Relaxed structures: amorphous Si64Al31Ca5 oxynitride with 12% N

A learned potential made each cell by melting and quenching, and DFT then relaxed it at 0 K.

A cell of the glass, with its volume free (Al12Ca2N8O56Si24), relaxed in r2SCAN+rVV10:
102
Lattice="11.0715 0 0 0 11.0715 0 0 0 11.0715" pbc="T T T"
Si 6.808 4.876 0.219
N 8.244 5.783 0.279
Al 2.543 8.031 0.388
Si 4.472 0.126 0.572
O 2.895 0.422 0.592
Si 6.883 1.819 0.59
Al 10.865 9.621 0.591
O 6.922 3.406 0.85
Al 3.957 5.41 0.945
O 5.372 1.397 1.004
O 5.712 5.679 1.119
O 10.377 5.239 1.235
O 0.163 0.169 1.272
O 1.331 8.999 1.306
O 7.946 0.968 1.374
O 3.798 7.206 1.36
O 9.289 9.773 1.486
O 6.884 8.182 1.693
O 4.711 9.969 1.653
Al 9.538 0.557 1.783
Si 8.972 5.972 1.819
Al 1.833 10.789 1.761
O 3.133 4.6 2.211
Al 5.451 7.277 2.171
O 9.325 7.477 2.318
Si 8.249 8.753 2.29
Ca 1.235 5.907 2.42
O 8.178 5.231 2.99
O 9.717 1.661 3.063
Si 4.333 10.042 3.231
N 2.828 10.749 3.348
O 4.39 8.436 3.638
O 7.921 9.519 3.682
N 5.792 6.432 3.815
O 2.61 2.38 3.869
Al 3.144 4.025 3.895
O 5.534 10.739 4.075
Si 7.143 5.51 4.223
O 0.701 0.687 4.257
Si 2.304 0.912 4.361
Si 10.585 1.787 4.365
O 2.079 5.355 4.44
O 10.672 6.314 4.693
O 6.919 4.022 4.841
Si 6.795 9.973 4.774
Si 5.094 7.552 4.907
N 10.827 3.301 4.98
O 4.327 3.924 5.152
O 10.323 9.173 5.165
O 7.88 6.38 5.39
Si 10.934 4.859 5.524
O 6.169 8.662 5.524
O 9.826 1.132 5.719
Si 10.822 7.727 5.661
O 7.529 11.045 5.742
Si 5.702 3.602 5.843
O 2.672 0.648 5.966
Al 2.285 6.279 5.953
O 1.31 7.748 5.998
N 4.03 6.986 6.104
O 5.95 2.048 6.238
Al 10.115 10.51 6.268
Al 9.684 2.788 6.579
N 9.613 4.691 6.696
O 1.008 5.155 6.717
Si 8.725 6.089 6.724
Si 7.04 1.057 6.89
O 9.792 7.33 6.928
O 5.874 4.495 7.201
Si 2.019 0.168 7.323
O 8.254 2.007 7.545
N 0.479 10.803 7.532
Si 4.096 7.386 7.749
O 9.284 9.977 7.767
O 6.411 0.108 7.998
O 7.74 6.212 8.022
O 4.196 8.995 7.954
O 10.559 2.842 8.134
Al 0.041 4.571 8.234
Si 6.296 5.49 8.367
O 2.773 6.631 8.392
O 3.015 0.129 8.535
O 5.361 6.777 8.564
Si 10.424 10.497 8.834
Ca 8.748 8.071 9.121
Al 9.256 2.165 9.208
O 1.457 4.468 9.237
Si 3.833 9.944 9.225
O 10.198 5.625 9.428
Si 6.659 10.9 9.583
O 9.964 0.676 9.716
O 6.461 4.669 9.729
Si 2.4 5.641 9.706
O 7.608 9.7 9.948
O 10.694 9.298 9.951
O 7.175 1.383 10.076
N 5.052 10.661 10.142
O 2.917 9.049 10.166
O 3.753 5.063 10.357
O 9.315 3.358 10.492
Si 9.638 4.907 10.747
O 1.741 6.551 10.95

A cell of the glass, with its volume free (Al11Ca2N7O54Si23), relaxed in r2SCAN+rVV10:
97
Lattice="10.6533 0 0 0 10.6533 0 0 0 10.6533" pbc="T T T"
O 8.014 5.579 0.348
O 5.488 8.516 0.272
N 7.073 10.645 0.254
O 3.263 3.366 0.401
O 0.05 9.53 0.441
O 1.491 1.165 0.51
N 8.003 2.923 0.641
O 4.107 0.868 0.7
O 5.323 4.967 0.705
Si 1.481 8.799 0.825
O 0.364 3.911 1.022
O 8.664 7.832 0.997
Si 3.853 4.629 1.25
O 2.693 5.748 1.154
Al 0.948 5.65 1.254
Si 2.72 0.66 1.501
Si 9.856 8.746 1.574
Si 7.981 6.552 1.715
O 2.464 9.736 1.698
Al 0.842 2.333 1.78
Si 5.58 8.23 1.89
Si 7.505 10.434 1.871
N 0.687 7.747 2.012
O 6.475 6.887 2.098
O 9.906 1.92 2.287
Si 8.378 2.443 2.314
O 8.988 9.856 2.383
O 6.406 9.479 2.605
O 7.404 1.173 2.686
N 2.389 1.754 2.75
O 4.034 3.995 2.768
O 4.248 8.194 2.759
O 8.945 6.066 2.944
O 8.107 3.459 3.534
O 1.3 5.444 3.458
Si 3.463 2.737 3.612
Al 1.191 7.219 3.745
O 4.718 1.971 4.385
O 7.848 7.905 4.383
Si 8.919 6.787 4.494
Al 4.174 8.143 4.49
O 2.577 3.382 4.83
Si 1.348 4.49 4.807
O 10.634 3.679 4.916
O 5.313 6.904 4.895
N 10.45 7.439 4.892
O 2.529 7.64 4.856
Al 8.936 3.923 4.96
Ca 7.106 9.682 5.026
O 8.596 5.55 5.565
O 4.755 9.393 5.763
O 6.876 1.257 5.938
Si 5.337 1.862 5.871
O 0.502 9.949 5.918
O 1.787 5.264 6.173
Si 10.617 8.403 6.271
Al 2.419 6.859 6.532
Si 5.528 6.908 6.465
O 5.337 3.268 6.636
O 8.33 3.343 6.613
O 9.326 0.861 6.695
O 4.371 0.98 6.824
O 6.676 7.988 6.949
O 9.13 8.749 6.933
Si 0.212 0.438 7.027
Si 8.051 1.769 7.044
O 6.253 5.519 6.97
Ca 2.749 3.197 7.244
O 4.062 7.021 7.152
O 1.115 1.702 7.348
Si 4.428 10.054 7.264
N 1.093 7.795 7.421
Al 8.105 4.944 7.561
O 3.002 9.622 7.815
Si 5.462 4.356 7.869
Si 8.031 8.005 7.884
N 8.599 6.528 8.371
O 7.537 1.573 8.502
O 4.049 4.491 8.494
Si 1.7 8.944 8.484
O 0.657 10.284 8.528
O 5.425 9.957 8.581
O 6.811 4.267 8.826
O 2.996 1.757 9.111
O 9.375 4.375 9.152
O 7.63 8.826 9.192
Al 1.236 1.305 9.316
O 10.334 1.94 9.623
Si 9.261 5.891 9.769
Si 6.331 9.486 9.896
O 2.089 8.476 10.003
O 5.596 2.501 10.117
Al 7.168 1.625 10.181
Si 4.019 2.153 10.313
Al 9.724 3.248 10.474
Al 6.681 4.194 10.649
O 10.593 6.263 10.555

A cell of the glass, with its volume free (Al11Ca2N7O54Si23), relaxed in r2SCAN+rVV10:
97
Lattice="10.7563 0 0 0 10.7563 0 0 0 10.7563" pbc="T T T"
O 6.558 7.675 0.051
Al 0.744 0.422 0.249
O 6.052 2.317 0.427
O 8.09 9.853 0.466
O 3.767 1.524 0.598
O 9.086 7.515 1.039
Si 7.703 8.299 0.97
Al 10.75 7.943 1.117
O 1.179 6.431 1.236
O 0.43 9.684 1.194
Si 5.143 1.52 1.548
Si 8.659 3.933 1.533
O 7.252 4.677 1.482
O 10.074 4.638 1.639
O 1.518 0.95 1.821
O 1.912 3.82 1.845
O 5.78 0.08 1.909
Al 2.696 2.266 1.934
Si 0.848 4.991 2.085
Ca 9.145 0.279 2.337
O 7.043 8.561 2.412
O 8.621 2.583 2.535
N 4.348 2.268 2.86
Al 1.241 10.032 2.937
O 0.25 8.191 2.997
Si 6.319 9.835 3.098
N 0.715 5.461 3.685
O 2.697 9.603 3.817
O 7.556 10.629 3.886
O 0.095 0.198 3.983
Si 8.167 2.778 4.126
Si 0.142 7.014 4.108
Si 5.073 2.925 4.221
O 6.622 2.41 4.325
O 8.35 4.376 4.292
N 5.42 9.48 4.448
O 4.907 4.508 4.495
O 9.357 6.785 4.646
O 0.959 2.605 4.874
O 9.175 1.91 5.028
Si 3.822 9.25 4.954
Al 1.008 4.315 5.067
Si 10.734 1.324 5.175
Si 8.856 5.447 5.368
O 1.054 7.428 5.361
Al 6.815 10.211 5.511
O 3.619 7.679 5.579
O 4.301 2.489 5.676
O 2.468 5.168 5.783
Al 4.056 4.306 6.001
O 10.196 4.611 6.089
Si 2.342 6.839 6.106
O 3.769 10.129 6.318
O 8.008 9.436 6.459
O 7.845 5.576 6.584
O 6.09 0.55 6.727
O 0.11 0.738 6.684
Al 4.154 1.058 6.794
O 2.509 1.332 7.245
O 10.03 7.848 7.26
O 4.546 4.681 7.559
Si 10.235 4.2 7.729
O 2.051 7.025 7.679
Si 8.719 8.667 7.651
Si 1.332 0.412 7.782
O 1.499 9.545 7.827
O 1.066 4.093 7.879
Si 8.02 5.873 8.217
Al 0.673 8.062 8.215
O 9.541 2.83 8.293
Si 6.148 0.262 8.383
N 7.709 7.517 8.414
Ca 3.591 8.72 8.401
O 9.576 5.428 8.523
O 4.911 1.364 8.61
Si 5.304 5.221 8.846
O 5.091 6.857 8.838
N 5.754 9.482 8.828
O 9.263 9.699 8.843
O 7.483 0.821 9.145
N 6.958 4.908 9.062
Si 6.281 7.966 9.229
O 1.2 0.682 9.38
O 2.846 2.891 9.368
Si 1.68 3.895 9.389
Al 4.385 2.465 9.93
Si 9.766 2.564 9.912
O 2.14 5.34 9.905
Si 8.625 10.713 9.927
O 0.558 7.624 9.98
O 4.911 4.242 10.147
O 0.4 3.334 10.259
Si 1.941 6.81 10.498
O 3.096 7.849 10.476
N 9.724 1.034 10.654
O 8.567 3.363 10.715
Al 6.696 3.993 10.681

A cell of the glass, with its volume free (Al12CaN8O55Si24), relaxed in r2SCAN+rVV10:
100
Lattice="10.7342 0 0 0 10.7342 0 0 0 10.7342" pbc="T T T"
O 9.799 9.254 0.349
O 5.927 1.197 0.408
Al 9.963 5.522 0.368
O 4.083 3.113 0.483
Si 0.003 10.493 0.517
N 7.778 5.406 0.588
Si 7.519 1.113 0.756
Si 2.017 5.712 0.805
Si 7.206 7.008 0.786
O 5.601 7.043 0.941
O 3.722 8.837 0.903
O 1.433 9.769 1.206
O 8.025 2.524 1.334
Al 3.19 10.542 1.281
N 1.926 1.95 1.386
O 1.25 7.057 1.476
O 10.316 0.817 1.668
Si 3.106 3.147 1.818
O 7.604 10.564 1.765
Si 4.733 7.973 1.94
Al 8.189 4.141 2.01
O 9.907 4.977 2.067
O 7.834 7.773 2.096
N 2.404 4.7 2.173
Si 1.038 8.455 2.214
O 4.093 0.339 2.635
Si 0.725 1.595 2.555
Si 7.301 9.248 2.63
O 10.298 8.809 2.73
O 5.703 8.991 2.753
O 3.882 7.08 2.909
O 3.899 2.823 3.197
Al 0.446 4.598 3.261
O 0.262 2.878 3.353
O 1.93 8.765 3.538
Al 3.122 5.751 3.627
O 1.31 0.569 3.687
Si 4.604 1.427 3.72
N 7.629 4.338 3.692
O 6.176 1.687 3.955
O 1.409 6.032 4.111
O 8.091 9.416 4.05
Si 9.545 8.725 4.193
Si 1.343 9.937 4.515
Al 7.28 2.854 4.628
N 9.581 7.138 4.637
Al 8.531 5.571 4.662
O 4.012 5.256 5.017
N 10.282 4.793 5.088
O 10.584 9.629 5.14
O 3.973 1.074 5.19
Si 0.217 6.383 5.24
O 9.012 2.37 5.387
O 2.269 9.881 5.826
Si 10.407 3.336 5.939
O 1.186 2.789 6.069
O 7.608 5.873 6.052
Si 3.521 0.079 6.364
O 0.884 7.251 6.47
O 6.899 2.843 6.564
Si 4.04 5.14 6.589
O 4.693 9.834 6.814
Si 8.461 2.369 7.022
O 3.77 3.607 7.091
O 3.212 6.306 7.317
Si 6.831 6.285 7.329
O 6.254 7.774 7.272
Al 2.339 2.576 7.366
O 5.531 5.175 7.366
O 2.726 0.877 7.524
O 8.454 0.868 7.53
N 9.743 3.327 7.522
Ca 0.603 9.712 7.714
Si 1.7 6.672 7.793
Al 5.705 3.339 7.895
Si 5.541 9.058 7.97
O 0.94 5.321 8.089
N 9.238 9.254 8.523
O 6.591 10.127 8.551
O 7.663 5.946 8.663
Si 8.153 10.525 8.712
O 4.84 2.142 8.818
O 1.869 7.936 8.837
Al 0.136 4.015 8.886
O 1.547 2.826 8.982
O 4.574 8.543 9.108
O 6.92 3.548 9.181
Si 7.846 4.723 9.722
O 0.652 0.403 9.92
O 9.423 4.241 9.917
Si 9.164 8.298 9.89
Al 3.312 7.887 9.994
O 8.303 0.662 10.122
O 9.978 6.938 10.104
Al 1.85 1.651 10.252
O 7.6 8.018 10.314
O 3.435 0.711 10.447
Si 4.704 1.835 10.36
O 3.183 6.278 10.618
O 0.887 4.903 10.717

A cell of the glass, with its volume free (Al11Ca2N7O54Si23), relaxed in r2SCAN+rVV10:
97
Lattice="10.5993 0 0 0 10.5993 0 0 0 10.5993" pbc="T T T"
O 9.478 7.376 0.045
O 0.638 2.455 0.263
Si 3.45 4.882 0.324
Si 4.787 7.475 0.364
O 8.581 2.12 0.522
Si 2.399 9.408 0.548
N 4.065 9.055 0.581
O 9.593 10.163 0.634
Al 5.103 10.459 0.86
Si 9.164 0.878 1.396
Ca 6.5 2.642 1.517
O 2.435 1.633 1.938
Si 0.959 2.348 1.89
O 3.41 4.553 1.89
N 5.296 6.844 1.862
Ca 10.057 5.75 2.001
O 1.681 9.637 1.995
O 4.868 0.878 2.256
O 7.852 0.561 2.412
O 10.331 1.421 2.395
O 7.071 8.703 2.705
N 1.076 3.705 2.916
O 7.81 6.068 2.932
O 0.745 7.242 2.866
Si 6.593 7.157 2.862
Si 3.524 1.342 3.103
Si 1.663 8.486 3.177
Si 2.681 4.148 3.328
Al 4.186 6.899 3.335
O 3.212 8.261 3.467
Si 7.838 9.906 3.488
O 3.932 2.902 3.642
O 6.671 3.765 3.706
O 9.359 9.425 3.725
O 9.361 4.4 3.918
O 3.257 5.575 4.031
Si 7.84 4.872 4.172
O 2.95 0.563 4.339
O 5.733 6.946 4.29
O 1.166 9.126 4.699
Al 5.37 3.159 4.771
Al 0.245 3.827 4.782
O 7.114 10.211 4.893
O 2.121 4.001 5.092
Si 10.116 8.982 5.09
O 5.558 1.616 5.45
O 9.612 7.596 5.649
N 7.531 5.49 5.699
Al 2.527 10.145 5.68
O 4.766 4.473 5.777
Si 3.2 5.136 5.777
O 10.4 2.616 5.921
Al 5.81 6.092 5.927
Si 6.815 0.778 6.008
O 3.919 6.659 6.035
O 8.066 1.764 6.1
O 3.983 9.276 6.064
O 9.929 10.136 6.169
O 10.508 5.178 6.311
Al 9.014 6.202 6.475
Si 9.294 2.293 7.042
Si 4.179 7.999 6.977
O 2.45 5.142 7.248
O 5.819 7.537 7.171
N 1.729 0.028 7.307
O 6.566 0.202 7.532
Si 0.874 5.059 7.635
Si 0.043 10.42 7.6
O 9.907 1.181 8.093
O 8.623 3.325 8.11
O 3.19 7.97 8.214
O 5.856 5.223 8.311
O 8.452 6.479 8.289
O 5.655 2.525 8.378
O 0.57 3.645 8.387
O 4.197 0.254 8.469
Si 2.625 0.569 8.641
Al 6.63 6.779 8.597
O 10.284 9.255 8.627
Si 5.646 0.926 8.663
N 0.569 6.334 8.699
O 2.562 2.172 8.934
Si 5.776 3.905 9.226
Al 2.171 7.094 9.32
Si 9.661 6.256 9.494
Si 1.455 3.102 9.618
Al 8.658 3.386 9.85
O 6.103 7.609 10.001
O 2.141 0.036 10.122
O 6.017 0.709 10.269
O 4.579 3.864 10.338
O 7.012 3.861 10.266
O 2.04 4.429 10.294
Al 10.269 8.901 10.297
O 9.483 4.871 10.354
N 3.537 6.463 10.425
O 1.414 8.268 10.483

A cell of the glass, with its volume free (Al12Ca2N8O56Si24), relaxed in r2SCAN+rVV10:
102
Lattice="10.9839 0 0 0 10.9839 0 0 0 10.9839" pbc="T T T"
Si 8.005 5.877 0.05
O 4.932 7.643 0.127
O 6.234 10.104 0.098
N 9.938 2.385 0.245
O 8.786 4.498 0.329
O 1.589 8.935 0.28
O 3.616 2.301 0.362
Al 0.264 3.703 0.447
Si 0.042 9.347 0.446
Si 8.402 2.919 0.583
Si 5.057 6.066 0.575
Al 6.756 0.55 0.849
O 8.286 7.125 1.014
O 8.225 0.347 1.678
Si 3.91 1.686 1.829
O 3.584 0.108 1.934
O 5.596 1.738 1.882
N 10.044 9.298 1.894
O 0.649 4.243 2.005
O 2.185 6.409 1.963
O 7.769 3.049 2.06
O 10.525 6.631 2.131
Si 9.343 7.714 2.103
O 5.008 6.107 2.164
Si 0.849 5.753 2.569
Si 9.266 10.68 2.725
Al 3.609 6.885 2.804
O 3.705 8.583 2.946
Si 6.54 2.66 3.008
Si 4.117 10.082 3.136
O 3.306 2.443 3.163
O 5.759 10.32 3.18
O 10.307 0.744 3.356
O 8.385 7.844 3.365
O 5.694 3.824 3.617
O 6.972 1.554 4.079
O 8.311 10.315 4.056
O 9.669 3.507 4.274
N 0.973 5.806 4.253
Si 6.824 10.923 4.294
O 3.713 5.992 4.415
O 3.469 10.644 4.526
Al 10.501 1.992 4.563
O 6.489 6.39 4.609
Si 2.709 2.437 4.691
Al 5.326 5.14 4.699
Si 7.847 7.165 4.708
O 1.274 1.794 4.83
O 9.103 6.076 4.977
Si 2.323 5.579 5.197
O 2.602 3.928 5.526
Si 9.198 4.46 5.462
Al 10.949 6.421 5.658
O 6.112 10.803 5.729
O 7.866 8.31 5.832
Al 4.446 0.234 5.859
O 3.798 1.936 5.874
O 10.784 8.163 5.9
O 7.813 4.087 6.175
O 10.025 1.952 6.296
Ca 1.422 9.923 6.274
N 5.133 4.47 6.423
O 10.405 4.858 6.501
Al 9.334 8.94 6.487
N 1.852 6.297 6.626
Al 3.795 3.471 7.024
O 10.046 10.462 6.975
Si 6.607 4.532 7.207
O 3.579 10.555 7.179
Si 9.62 0.964 7.489
O 6.86 6.145 7.524
Si 1.58 7.144 7.999
O 8.169 1.066 8.128
Ca 0.39 3.759 8.083
O 8.906 8.176 8.071
O 1.657 8.761 8.231
O 6.7 3.541 8.478
O 0.073 6.675 8.459
Si 7.505 7.231 8.481
O 5.353 0.937 8.697
O 10.696 1.468 8.69
N 2.923 3.502 8.721
Si 4.067 10.92 8.692
Al 6.837 1.867 8.899
O 6.516 8.294 9.137
Si 9.845 7.376 9.23
O 2.796 0.803 9.251
O 2.571 6.8 9.295
N 8.547 6.359 9.524
N 4.105 9.515 9.584
Si 2.784 2.257 9.918
Al 2.621 5.094 9.86
Al 2.568 8.604 9.865
O 0.919 4.719 10.173
Si 10.837 1.336 10.326
Si 5.502 8.914 10.277
O 10.247 8.341 10.405
O 1.26 2.209 10.618
O 7.267 1.962 10.712
O 10.87 10.814 10.766
O 3.925 5.14 10.93
O 6.456 5.496 10.98
